Relaxed structures: amorphous SiO2/HfO2 with an oxide layer of 75% Mo and 25% Sm

Each slab has the added oxide between SiO2 below and HfO2 above. Learned potentials melted, quenched and relaxed it. DFT then relaxed only its middle, for up to 12 steps.

A slab (Hf24Mo6O117Si24Sm2), relaxed in r2SCAN:
173
Lattice="10.5 0 0 0 10.5 0 0 0 30" pbc="T T F"
O 2.104 0.169 5.12
O 1.002 2.716 5.057
O 2.278 7.878 5.079
O 9.487 4.816 5.174
O 1.642 5.239 5.186
O 3.65 2.209 5.322
O 10.461 9.365 5.382
Si 0.465 4.179 5.599
Si 2.14 1.703 5.672
Si 1.547 9.244 5.661
O 7.857 9.764 5.728
O 6.905 5.936 5.822
O 4.192 6.049 5.764
Si 2.596 6.413 5.784
O 9.032 7.354 5.765
O 5.622 3.816 5.921
Si 8.516 5.862 6.035
O 6.033 1.217 6.094
Si 9.152 8.893 6.193
Si 4.952 2.414 6.27
Si 5.515 5.344 6.437
Si 6.982 0.121 6.796
O 0.287 3.91 7.189
O 2.01 1.713 7.308
O 2.138 6.531 7.339
O 1.738 9.137 7.264
O 8.753 5.523 7.599
O 6.092 9.52 7.626
O 8.085 0.843 7.78
O 4.447 2.524 7.821
O 9.304 9.105 7.829
O 5.449 5.414 8.073
O 3.814 0.083 8.188
Si 2.284 7.912 8.161
Si 9.769 4.477 8.29
Si 3.244 1.565 8.35
O 3.886 8.082 8.41
Si 4.805 9.402 8.597
Si 8.954 10.381 8.798
O 8.864 3.351 9.023
O 0.191 5.234 9.365
O 1.339 7.865 9.442
O 10.287 0.385 9.621
Si 5.419 5.219 9.688
O 2.925 1.794 9.893
O 7.904 10.158 10.03
O 5.217 9.486 10.139
O 4.09 4.394 10.164
O 6.808 4.55 10.212
Si 8.127 3.623 10.454
O 5.218 6.658 10.468
O 7.6 2.202 11.027
Si 0.215 5.125 10.974
Si 1.248 7.846 11.044
Si 0.127 0.22 11.243
O 9.314 4.357 11.333
Si 7.799 0.62 11.352
O 1.645 4.462 11.363
Si 2.876 1.504 11.493
O 2.807 7.726 11.478
Si 3.248 4.339 11.577
O 0.304 6.639 11.567
O 0.605 9.212 11.563
O 1.308 1.197 11.744
Si 4.242 7.035 11.711
Si 5.119 9.819 11.695
O 3.819 0.247 11.95
O 6.483 0.067 12.148
O 9.253 0.502 12.07
O 3.437 2.852 12.205
O 3.877 5.61 12.445
O 5.035 8.318 12.49
O 8.767 4.138 13.971
O 6.664 5.866 14.059
O 7.87 9.673 14.361
O 1.287 3.988 14.48
O 1.95 10.493 14.638
Sm 6.215 7.904 14.843
Mo 8.09 5.269 15.011
O 8.236 7.18 15.618
O 4.039 8.641 15.554
O 10.002 5.631 15.707
O 1.062 8.14 15.836
Mo 2.363 9.331 15.786
Mo 1.191 4.724 16.003
O 2.661 5.809 15.993
Mo 8.083 10.24 16.004
O 4.481 0.843 16.093
O 8.015 1.474 16.099
O 7.378 4.327 16.357
O 4.302 3.67 16.596
O 6.589 9.437 16.668
O 9.487 9.513 16.828
O 5.522 6.964 16.916
O 9.687 3.146 17.043
Hf 9.855 7.325 16.983
O 1.651 3.462 17.178
Mo 4.603 2.046 17.319
Hf 4.149 5.602 17.402
O 2.652 9.896 17.517
Hf 4.851 9.024 17.716
O 6.285 2.434 17.793
Mo 8.141 3.046 17.78
O 0.635 5.926 17.788
O 8.476 7.254 18.443
O 3.334 1.928 18.594
O 3.497 7.557 18.61
O 5.249 0.251 18.681
O 5.428 4.937 18.802
O 0.573 8.34 18.789
O 8.366 1.648 18.924
O 8.119 4.498 18.935
O 2.881 4.925 19.028
O 0.705 1.343 19.08
Hf 1.769 3.073 19.249
O 5.925 8.259 19.241
Hf 6.727 6.404 19.269
Hf 1.666 6.641 19.412
Hf 1.502 10.049 19.353
O 0.044 3.342 20.277
Sm 9.251 8.314 20.401
Hf 6.102 0.893 20.481
O 0.054 6.271 20.526
Hf 9.548 1.402 20.61
O 5.407 2.803 20.675
Hf 4.366 4.454 20.671
Hf 9.219 4.748 20.711
O 2.755 9.512 20.709
Hf 4.377 8.15 20.754
O 0.053 10.12 20.758
O 5.363 6.332 20.862
O 7.941 10.435 20.904
O 2.691 3.245 21.018
O 7.922 6.398 20.979
O 2.792 6.63 21.114
O 8.188 2.946 21.183
O 5.307 9.879 21.276
O 9.208 1.25 22.732
O 3.961 1.254 22.744
O 9.211 4.757 22.735
O 3.961 8.247 22.744
O 9.21 8.249 22.739
O 3.964 4.752 22.751
O 6.681 1.242 22.932
O 1.437 1.252 22.934
O 1.438 4.749 22.938
O 6.687 4.745 22.941
O 6.685 8.243 22.939
O 1.436 8.25 22.932
Hf 2.555 3.001 23.233
Hf 7.798 2.994 23.216
Hf 2.555 6.5 23.229
Hf 7.804 6.495 23.226
Hf 2.553 10 23.224
Hf 7.799 9.995 23.221
Hf 5.217 1.242 24.329
Hf 10.464 1.249 24.318
Hf 5.22 4.742 24.334
Hf 10.465 4.749 24.321
Hf 5.217 8.241 24.329
Hf 10.467 8.249 24.321
O 3.925 2.994 24.707
O 9.173 3.002 24.684
O 1.114 6.501 24.747
O 3.925 6.501 24.706
O 9.175 6.5 24.7
O 1.114 9.999 24.747
O 3.925 9.999 24.695
O 9.173 10.005 24.69
O 1.113 2.998 24.753
O 6.369 2.989 24.751
O 6.369 6.491 24.756
O 6.368 9.992 24.754

A slab (Hf24Mo6O117Si24Sm2), relaxed in r2SCAN:
173
Lattice="10.5 0 0 0 10.5 0 0 0 31" pbc="T T F"
O 3.56 4.599 5.476
O 1.228 3.155 5.679
O 6.222 5.467 5.731
O 5.62 2.829 5.803
O 1.014 5.761 5.829
O 0.452 0.403 6.074
Si 5.069 4.354 6.123
Si 2.032 4.522 6.128
O 8.871 6.285 6.144
O 6.392 0.08 6.188
O 6.923 8.059 6.252
O 0.21 8.219 6.334
Si 7.275 6.494 6.486
Si 0.953 1.858 6.64
Si 10.4 6.647 6.631
Si 6.131 1.59 6.755
Si 10.399 9.663 7.007
Si 7.186 9.444 7.066
O 2.431 1.623 7.25
O 8.786 9.761 7.177
O 7.603 1.926 7.314
O 10.278 2.245 7.695
O 4.848 4.446 7.73
O 2.263 4.556 7.74
O 5.017 1.381 7.908
O 8.531 4.134 8.07
O 7.056 6.276 8.077
Si 8.781 2.547 8.202
O 0.083 6.417 8.241
Si 3.51 1.493 8.442
O 0.661 9.747 8.452
O 6.623 9.384 8.602
Si 3.548 4.322 8.699
Si 7.683 5.137 9.008
O 3.064 0.186 9.251
O 3.448 2.837 9.346
O 8.631 2.061 9.728
Si 1.698 9.929 9.672
Si 10.223 6.359 9.814
O 6.589 4.37 9.895
O 3.583 5.392 9.883
O 8.716 5.839 10.002
Si 6.514 9.337 10.229
O 2.353 8.597 10.359
O 10.228 7.799 10.585
O 4.953 9.273 10.621
O 0.874 0.348 10.704
O 0.605 5.321 10.692
O 7.215 0.168 10.887
O 7.139 7.964 10.856
Si 8.065 1.542 11.152
Si 3.676 8.588 11.329
Si 6.515 4.213 11.511
Si 3.793 5.461 11.49
O 7.157 2.742 11.831
O 4.012 7.056 11.752
O 4.967 4.427 11.919
O 9.354 1.251 12.112
Si 0.241 0.409 12.183
O 7.238 5.495 12.191
Si 7.325 7.116 12.237
Si 10.198 7.909 12.223
O 2.536 4.947 12.343
Si 0.982 5.348 12.286
O 3.317 9.531 12.597
O 10.435 9.41 12.694
O 0.83 6.899 12.793
O 8.782 7.44 12.826
O 1.439 0.896 13.169
O 0.09 4.394 13.236
O 6.204 7.676 13.286
Si 2.771 0.102 13.674
O 3.91 1.23 13.994
O 2.078 3.726 14.793
O 10.103 2.172 14.896
O 4.895 3.885 14.898
Mo 0.343 3.681 15.043
O 3.812 6.713 15
Mo 5.473 7.328 14.979
O 2.477 9.694 14.999
Mo 4.201 2.351 15.485
O 9.79 5.294 15.705
O 6.507 6.143 15.753
O 5.503 8.757 15.883
O 2.703 1.336 16.348
O 5.561 1.806 16.426
Sm 2.562 5.631 16.643
O 0.773 3.623 16.927
O 9.057 7.653 16.93
Mo 2.429 9.765 16.88
O 3.597 3.508 17.016
O 2.097 8.076 17.013
Sm 5.861 4.342 17.107
Mo 9.428 6.07 17.319
O 1.079 0.072 17.829
O 3.919 9.919 17.809
O 7.939 5.15 17.918
O 4.336 5.757 17.917
Hf 2.067 2.446 17.953
O 0.63 5.978 17.968
O 3.431 1.729 19.358
O 2.384 4.15 19.394
O 5.949 3.976 19.476
O 0.896 2.027 19.591
O 9.352 6.568 19.624
O 6.206 1.181 19.728
O 6.26 9.298 19.674
O 9.144 9.324 19.707
O 9.019 1.191 19.807
O 9.562 4.122 19.784
O 6.037 6.459 19.828
Hf 4.353 10.486 19.846
Hf 4.181 5.375 19.932
O 2.462 6.675 19.88
Hf 0.464 10.497 19.91
Hf 0.752 5.311 20.046
O 2.388 9.764 20.002
Hf 7.709 5.144 20.051
Mo 7.654 10.415 20.314
Hf 2.472 2.552 21.096
Hf 5.86 2.63 21.157
Hf 9.677 2.665 21.17
Hf 9.413 7.814 21.233
O 4.147 3.778 21.305
Hf 5.957 7.804 21.265
Hf 2.446 8.082 21.275
O 4.308 9 21.295
O 7.694 3.576 21.373
O 0.553 8.982 21.356
O 0.871 3.82 21.529
O 4.229 1.189 21.647
O 0.67 1.131 21.72
O 7.756 6.439 21.705
O 0.586 6.501 21.687
O 4.262 6.515 21.698
O 7.697 9.053 21.661
O 7.538 1.048 21.754
O 2.458 7.602 23.35
O 5.952 7.605 23.35
O 2.442 2.352 23.357
O 5.945 2.356 23.354
O 9.436 2.359 23.358
O 9.444 7.606 23.356
O 2.451 5.074 23.549
O 2.447 10.326 23.546
O 5.951 10.33 23.545
O 9.449 10.329 23.548
O 5.951 5.077 23.552
O 9.45 5.08 23.559
Hf 0.698 0.942 23.839
Hf 4.199 0.944 23.834
Hf 7.699 0.948 23.837
Hf 0.703 6.19 23.839
Hf 4.202 6.193 23.836
Hf 7.699 6.196 23.842
Hf 2.448 3.606 24.942
Hf 5.947 3.606 24.942
Hf 9.446 3.607 24.946
Hf 2.453 8.855 24.934
Hf 5.952 8.858 24.934
Hf 9.45 8.859 24.939
O 0.692 2.31 25.312
O 4.198 2.312 25.309
O 7.692 2.314 25.314
O 0.708 7.561 25.306
O 4.206 7.563 25.307
O 7.696 7.565 25.314
O 0.702 4.752 25.372
O 4.197 4.756 25.367
O 7.697 4.757 25.371
O 0.7 10.001 25.365
O 4.2 10.005 25.359
O 7.702 10.008 25.362

A slab (Hf24Mo6O117Si24Sm2), relaxed in r2SCAN:
173
Lattice="10.5 0 0 0 10.5 0 0 0 30" pbc="T T F"
O 8.038 7.598 5.023
O 9.515 9.741 5.046
O 1.297 8.131 5.109
O 1.614 5.299 5.226
O 1.598 0.231 5.273
O 8.597 4.931 5.409
O 2.584 2.646 5.523
O 6.602 9.758 5.502
Si 0.568 9.525 5.606
Si 8.099 9.102 5.653
Si 1.216 6.733 5.95
O 4.185 0.449 5.984
O 0.085 3.268 6.021
Si 1.607 3.85 6.031
Si 8.619 6.443 5.987
Si 2.69 1.112 6.106
O 10.165 6.702 6.389
Si 9.147 3.828 6.485
Si 5.559 10.349 6.642
O 7.977 2.748 6.651
O 0.426 9.484 7.233
O 2.138 6.81 7.285
O 8.351 9.051 7.265
O 6.371 1.012 7.389
O 7.773 6.522 7.36
O 2.039 4.202 7.549
O 2.243 1.185 7.675
Si 7.746 1.691 7.846
O 9.152 0.88 7.85
O 5.19 9.317 7.874
O 9.245 4.48 7.993
Si 9.56 9.828 8.02
O 4.64 3.015 8.099
Si 2.451 5.575 8.297
Si 8.066 5.465 8.54
O 4.051 5.562 8.543
O 6.657 4.666 8.62
Si 5.094 4.321 8.875
Si 2.393 1.119 9.273
O 7.551 2.165 9.369
Si 4.681 9.402 9.4
O 3.567 0.055 9.619
O 9.587 9.42 9.571
O 1.699 5.833 9.727
O 0.946 0.684 9.868
O 8.588 5.985 9.98
O 4.174 7.958 10.046
O 2.666 2.495 10.138
O 5.118 4.173 10.521
O 5.888 9.481 10.555
Si 10.257 10.433 10.65
Si 8.15 2.227 10.851
O 9.11 3.536 10.971
O 9.101 0.957 11.208
Si 9.118 5.116 11.223
Si 1.594 5.844 11.338
Si 5.257 8.123 11.295
O 6.285 6.875 11.543
Si 2.778 2.947 11.676
O 6.855 2.487 11.819
O 0.048 5.571 11.773
O 0.363 9.539 11.815
Si 5.552 3.469 11.884
O 2.403 4.523 11.896
O 1.877 7.266 12.103
O 4.23 2.649 12.363
O 1.813 1.92 12.583
O 8.227 5.463 12.554
O 4.606 8.347 12.723
Si 6.673 6.022 12.868
Si 1.088 8.539 12.858
O 5.804 4.654 12.986
O 2.115 9.493 13.696
O 10.413 7.963 13.809
O 6.97 6.761 14.254
Mo 2.026 1.355 14.35
O 8.094 1.578 14.354
O 6.446 9.825 14.372
Sm 9.206 6.408 14.531
Sm 4.065 9.02 14.611
O 3.624 0.812 14.883
O 1.007 5.536 14.968
O 1.953 2.862 15.09
Mo 7.42 0.374 15.309
O 0.6 0.603 15.265
O 2.871 7.404 15.868
O 9.28 4.521 16.184
Mo 2.187 5.852 16.172
O 3.614 4.739 16.27
O 8.75 9.976 16.282
O 6.194 1.104 16.519
O 6.68 3.775 16.843
O 8.987 7.399 16.781
Hf 0.03 0.455 17.141
O 4.112 9.73 17.14
O 8.871 1.967 17.285
Mo 8.383 3.639 17.33
O 6.619 8.802 17.459
Mo 4.889 0.631 17.753
O 1.067 1.965 17.807
O 3.987 2.236 17.828
Hf 4.864 4.252 17.764
O 1.413 5.773 17.814
Mo 8.262 8.62 17.796
O 1.075 9.49 17.876
O 5.542 6.051 18.25
O 9.055 10.13 18.859
O 8.62 4.379 19.041
O 5.876 0.464 19.202
O 3.377 4.127 19.335
O 3.354 0.361 19.415
Hf 2.181 2.186 19.379
O 8.135 7.374 19.355
O 6.014 3.829 19.497
O 2.779 7.464 19.6
Hf 6.846 5.673 19.675
Hf 1.881 9.36 19.654
Hf 1.877 5.566 19.813
O 0.881 3.65 20.116
O 0.9 0.736 20.245
O 0.152 5.967 20.722
O 0.234 8.824 20.69
Hf 9.532 0.236 20.797
Hf 9.61 4.026 20.929
O 5.512 8.979 20.931
Hf 4.704 0.322 21.035
Hf 9.32 7.49 21.031
Hf 4.652 3.695 21.089
O 5.51 5.846 21.097
Hf 4.254 7.505 21.06
O 8.885 2.159 21.183
O 3.115 2.268 21.348
O 5.657 2.048 21.421
O 8.228 5.597 21.423
O 2.981 5.651 21.506
O 3.034 9.25 21.504
O 8.333 9.227 21.519
O 4.226 0.427 23.108
O 9.476 0.427 23.113
O 4.223 3.927 23.11
O 9.476 3.926 23.114
O 4.226 7.427 23.107
O 9.478 7.426 23.113
O 1.697 0.427 23.301
O 6.948 0.427 23.305
O 1.696 3.928 23.305
O 6.946 3.925 23.304
O 1.697 7.427 23.304
O 6.95 7.426 23.304
Hf 2.812 2.178 23.592
Hf 8.063 2.177 23.597
Hf 2.811 5.678 23.591
Hf 8.063 5.675 23.595
Hf 2.813 9.177 23.59
Hf 8.064 9.176 23.594
Hf 0.229 0.425 24.696
Hf 5.476 0.425 24.694
Hf 0.226 3.926 24.699
Hf 5.475 3.924 24.695
Hf 0.227 7.426 24.697
Hf 5.476 7.425 24.692
O 1.374 2.175 25.118
O 4.181 2.178 25.067
O 6.623 2.176 25.122
O 9.432 2.179 25.072
O 1.373 5.677 25.119
O 4.18 5.681 25.066
O 6.621 5.674 25.117
O 9.431 5.678 25.071
O 1.375 9.177 25.117
O 4.181 9.18 25.064
O 6.623 9.175 25.117
O 9.432 9.179 25.07

A slab (Hf24Mo6O117Si24Sm2), relaxed in r2SCAN:
173
Lattice="10.5 0 0 0 10.5 0 0 0 30" pbc="T T F"
O 3.55 8.438 5.03
O 6.117 7.909 5.092
O 0.806 8.001 5.225
O 8.722 7.001 5.263
O 2.307 5.9 5.471
O 5.354 0.035 5.689
O 6.654 5.325 5.732
Si 2.321 7.546 5.652
Si 4.986 8.916 5.717
Si 7.18 6.887 5.822
O 6.625 2.439 6.094
Si 10.06 7.42 6.129
Si 6.469 0.862 6.614
O 7.717 10.283 6.558
O 0.992 3.598 6.665
Si 6.401 3.985 6.675
Si 1.484 5.181 6.72
O 0.138 6.085 6.889
O 4.889 4.062 7.245
O 9.618 8.591 7.181
O 7.299 7.582 7.308
O 2.421 7.739 7.267
O 4.834 8.659 7.323
Si 8.091 9.01 7.545
O 7.447 4.266 7.874
O 2.571 5.163 7.946
Si 1.266 2.675 8
O 0.709 1.144 8.113
Si 3.432 8.661 8.117
O 2.777 10.134 8.11
O 6.251 1.048 8.239
O 2.889 2.609 8.191
Si 3.678 4.028 8.311
Si 1.556 0.059 9.047
O 7.598 9.537 9.062
O 0.725 3.309 9.417
Si 6.463 0.152 9.539
Si 7.747 4.499 9.456
O 3.618 7.931 9.518
O 8.983 5.521 9.643
O 0.661 9.297 9.563
O 4.203 4.452 9.726
O 4.962 10.188 9.905
O 8.234 3.108 10.174
O 6.526 5.173 10.302
O 2.396 0.5 10.393
O 6.728 1.15 10.784
Si 5.04 5.08 10.932
Si 3.862 0.105 11.04
Si 1.01 3.417 11.017
Si 0.588 8.541 11.026
Si 9.599 5.854 11.109
O 9.916 7.439 11.062
Si 3.484 7.778 11.111
Si 7.859 2.114 11.404
O 2.563 3.461 11.384
O 0.315 4.821 11.442
O 1.894 7.648 11.404
O 4.411 6.49 11.477
O 8.859 0.918 11.834
O 4.242 1.406 11.896
O 0.527 2.117 11.899
O 3.86 9.182 11.856
O 4.975 3.97 12.112
O 0.361 9.774 12.066
Si 3.752 2.898 12.329
O 8.509 5.554 12.274
Si 10.333 0.756 12.421
O 7.676 3.067 12.723
Si 8.104 4.493 13.42
O 3.328 2.851 13.854
O 10.326 6.914 13.921
O 2.498 10.433 13.925
O 10.27 0.72 14.077
O 1.582 4.838 14.196
O 6.921 5.146 14.311
O 9.355 4.261 14.489
O 4.975 0.474 14.932
Mo 0.257 5.697 14.99
O 8.026 9.997 15.039
O 3.898 5.781 15.262
Hf 2.792 3.76 15.54
Mo 9.589 10.325 15.55
O 7.264 2.12 15.556
Mo 2.822 10.451 15.566
O 4.95 3.477 15.826
Mo 5.61 1.749 15.921
Hf 5.776 5.383 15.871
O 3.444 8.83 16.117
O 9.909 8.543 16.156
O 1.139 10.377 16.225
O 3.061 1.686 16.298
O 1.302 6.547 16.284
O 0.862 3.816 16.545
O 9.323 5.888 16.492
O 9.42 1.056 16.832
Sm 8.938 3.448 16.804
Hf 3.275 6.889 16.872
O 6.932 4.542 17.3
O 3.15 4.72 17.327
O 5.288 6.83 17.329
O 7.59 7.955 17.319
O 5.648 1.095 17.573
Mo 9.266 7.472 17.55
Sm 1.008 1.135 18.297
Hf 1.438 4.66 18.397
O 2.427 10.07 18.716
O 10.229 3.353 18.814
O 10.352 6.254 18.843
O 2.554 6.522 18.788
O 9.627 8.818 18.756
O 7.768 2.71 18.995
O 2.296 2.876 18.957
O 8.02 6.319 19.085
Hf 6.381 7.828 19.122
O 7.139 9.827 19.246
Hf 6.62 4.55 19.284
Hf 6.348 1.213 19.485
O 5.275 3.156 19.698
O 4.634 8.417 19.818
O 5.47 6.042 19.956
O 10 0.883 20.075
O 4.691 0.837 20.434
Hf 3.251 9.831 20.413
Hf 3.471 2.685 20.526
Hf 9.194 2.754 20.46
Hf 3.557 6.536 20.494
Hf 8.829 9.714 20.466
Mo 9.319 6.268 20.58
O 7.807 4.548 20.944
O 2.734 4.638 20.888
O 7.565 7.971 20.935
O 2.257 1.108 21.046
O 7.698 1.102 21.037
O 10.275 4.819 20.953
O 10.072 7.796 20.977
O 2.396 8.081 21.079
O 3.601 9.81 22.646
O 8.853 9.812 22.65
O 3.597 2.821 22.652
O 8.847 2.818 22.651
O 3.598 6.31 22.651
O 8.847 6.315 22.65
O 1.068 2.813 22.841
O 6.318 2.815 22.845
O 1.069 6.312 22.842
O 6.319 6.313 22.847
O 1.073 9.813 22.849
O 6.324 9.812 22.839
Hf 2.184 1.065 23.131
Hf 7.436 1.065 23.127
Hf 2.188 4.564 23.133
Hf 7.437 4.564 23.133
Hf 2.188 8.062 23.129
Hf 7.439 8.062 23.132
Hf 4.85 2.813 24.237
Hf 10.099 2.814 24.235
Hf 4.85 6.311 24.238
Hf 10.101 6.313 24.236
Hf 4.853 9.811 24.23
Hf 10.1 9.812 24.238
O 3.553 1.066 24.602
O 8.801 1.067 24.603
O 3.554 4.571 24.611
O 8.805 4.571 24.608
O 3.557 8.064 24.601
O 8.807 8.065 24.608
O 0.744 1.065 24.66
O 5.995 1.06 24.652
O 0.748 4.561 24.659
O 5.998 4.56 24.662
O 0.749 8.061 24.658
O 5.999 8.065 24.659

A slab (Hf24Mo6O117Si24Sm2), relaxed in r2SCAN:
173
Lattice="10.5 0 0 0 10.5 0 0 0 31" pbc="T T F"
O 10.174 3.996 5.491
O 0.719 6.55 5.559
O 10.313 9.225 5.651
O 7.575 3.194 5.793
O 9.475 1.37 5.882
O 2.319 4.42 5.869
O 6.128 1.006 5.969
O 4.923 3.544 6.143
Si 0.816 5 6.123
Si 9.132 2.937 6.199
Si 0.765 8.012 6.262
O 2.261 8.677 6.322
O 4.152 6.164 6.411
Si 10.264 0.127 6.536
Si 6.217 2.586 6.47
O 5.412 8.695 6.545
Si 3.755 4.588 6.642
O 3.888 0.28 6.722
O 1.303 0.606 6.752
Si 5.433 10.312 6.863
Si 2.505 10.096 7.124
Si 4.936 7.294 7.288
O 0.504 5.069 7.721
O 6.242 6.45 7.735
O 9.269 3.171 7.803
O 0.287 7.834 7.807
O 9.679 10.195 7.998
O 6.409 2.52 8.095
O 3.454 4.271 8.206
O 8.171 8.088 8.156
O 6.099 10.469 8.346
Si 9.75 4.507 8.588
O 4.032 7.667 8.592
Si 9.619 8.668 8.556
O 8.523 5.543 8.715
Si 7.463 6.754 8.728
O 2.544 9.824 8.717
Si 6.594 1.3 9.156
Si 3.313 8.715 9.601
O 8.119 1.179 9.742
Si 3.205 4.122 9.778
O 2.108 2.908 10.113
O 10.235 4.163 10.074
O 9.807 8.407 10.123
O 6.835 7.046 10.18
O 5.678 1.529 10.464
O 4.673 4.088 10.504
O 2.503 5.391 10.527
O 4.432 9.408 10.545
O 2.205 8.071 10.582
Si 0.696 3.195 10.946
Si 8.784 1.152 11.239
O 10.241 1.906 11.29
Si 9.475 8.644 11.685
Si 6.816 7.053 11.793
O 8.916 10.144 11.791
Si 6.017 1.595 12.054
Si 5.096 4.41 12.059
Si 2.29 5.217 12.145
Si 4.672 9.328 12.148
O 7.634 1.737 12.232
O 6.281 5.545 12.205
O 8.338 7.568 12.208
Si 1.921 8.129 12.179
O 1.179 4.019 12.284
O 5.743 8.122 12.398
O 0.407 8.658 12.463
O 5.323 0.239 12.677
O 5.477 2.972 12.706
O 3.732 4.873 12.811
O 1.865 6.625 12.775
O 3.191 8.98 12.793
O 10.081 6.154 14.481
O 2.132 2.016 15.307
O 1.446 8.107 15.372
O 4.408 9.4 15.401
O 6.474 1.101 15.673
O 6.551 5.273 15.847
Mo 0.365 6.793 15.82
O 1.646 5.225 15.905
O 9.955 1.61 16.005
O 7.083 8.805 16.069
Mo 5.823 10.068 16.215
Mo 1.104 1.746 16.602
O 9.458 7.597 16.679
O 8.788 4.352 17.097
Sm 2.892 8.716 17.13
O 3.63 3.787 17.241
O 3.783 6.533 17.296
Sm 8.167 1.754 17.44
Mo 7.205 5.01 17.367
Mo 2.673 5.166 17.415
O 1.558 0.18 17.478
O 4.592 10.192 17.744
O 1.017 3.154 17.783
O 1.141 6.741 17.785
O 6.421 3.385 17.893
Hf 8.283 8.691 17.867
O 6.974 10.379 17.895
O 7.088 6.804 18.107
O 9.506 10.304 18.186
O 2.152 4.992 19.358
O 1.863 8.701 19.428
O 9.71 8.189 19.51
Hf 0.592 10.297 19.507
Hf 5.633 10.348 19.511
O 9.547 1.946 19.635
O 4.646 8.411 19.596
O 7.127 1.535 19.749
O 4.576 1.671 19.675
O 4.83 5.126 19.663
O 10.098 5.086 19.741
O 1.641 1.497 19.802
O 7.297 4.917 19.763
Hf 0.771 6.812 19.757
O 7.16 8.785 19.797
Hf 0.788 3.346 19.895
Hf 5.97 3.291 19.98
Hf 6.065 6.834 19.98
Hf 3.453 5.094 21.136
Hf 3.327 8.593 21.149
Hf 3.229 1.505 21.181
Mo 8.522 1.598 21.168
Hf 8.721 5.098 21.189
O 2.251 6.805 21.19
Hf 8.64 8.578 21.204
O 2.256 3.399 21.322
O 10.038 10.381 21.346
O 7.521 6.837 21.389
O 2.256 10.25 21.414
O 7.54 3.157 21.517
O 4.801 10.291 21.5
O 7.681 0.076 21.602
O 10.017 3.271 21.631
O 4.793 3.404 21.64
O 4.782 6.819 21.647
O 10.03 6.864 21.627
O 3.656 1.601 23.261
O 8.907 1.603 23.265
O 3.648 5.087 23.264
O 8.898 5.087 23.265
O 3.655 8.591 23.262
O 8.907 8.591 23.263
O 0.931 1.593 23.455
O 6.182 1.596 23.458
O 0.924 5.089 23.46
O 6.174 5.095 23.464
O 0.931 8.587 23.452
O 6.177 8.592 23.459
Hf 10.312 6.838 23.748
Hf 5.066 10.345 23.747
Hf 10.317 10.34 23.745
Hf 5.061 3.343 23.75
Hf 10.307 3.339 23.751
Hf 5.061 6.842 23.751
Hf 2.398 1.592 24.843
Hf 7.649 1.595 24.848
Hf 2.393 5.087 24.847
Hf 2.397 8.588 24.843
Hf 7.647 8.592 24.845
Hf 7.644 5.092 24.851
O 3.684 3.341 25.221
O 8.934 3.343 25.226
O 3.685 6.84 25.218
O 8.937 6.84 25.216
O 3.689 10.344 25.212
O 8.94 10.344 25.212
O 1.243 3.339 25.277
O 6.493 3.343 25.279
O 1.246 6.84 25.276
O 6.496 6.847 25.281
O 1.25 10.338 25.27
O 6.5 10.343 25.273
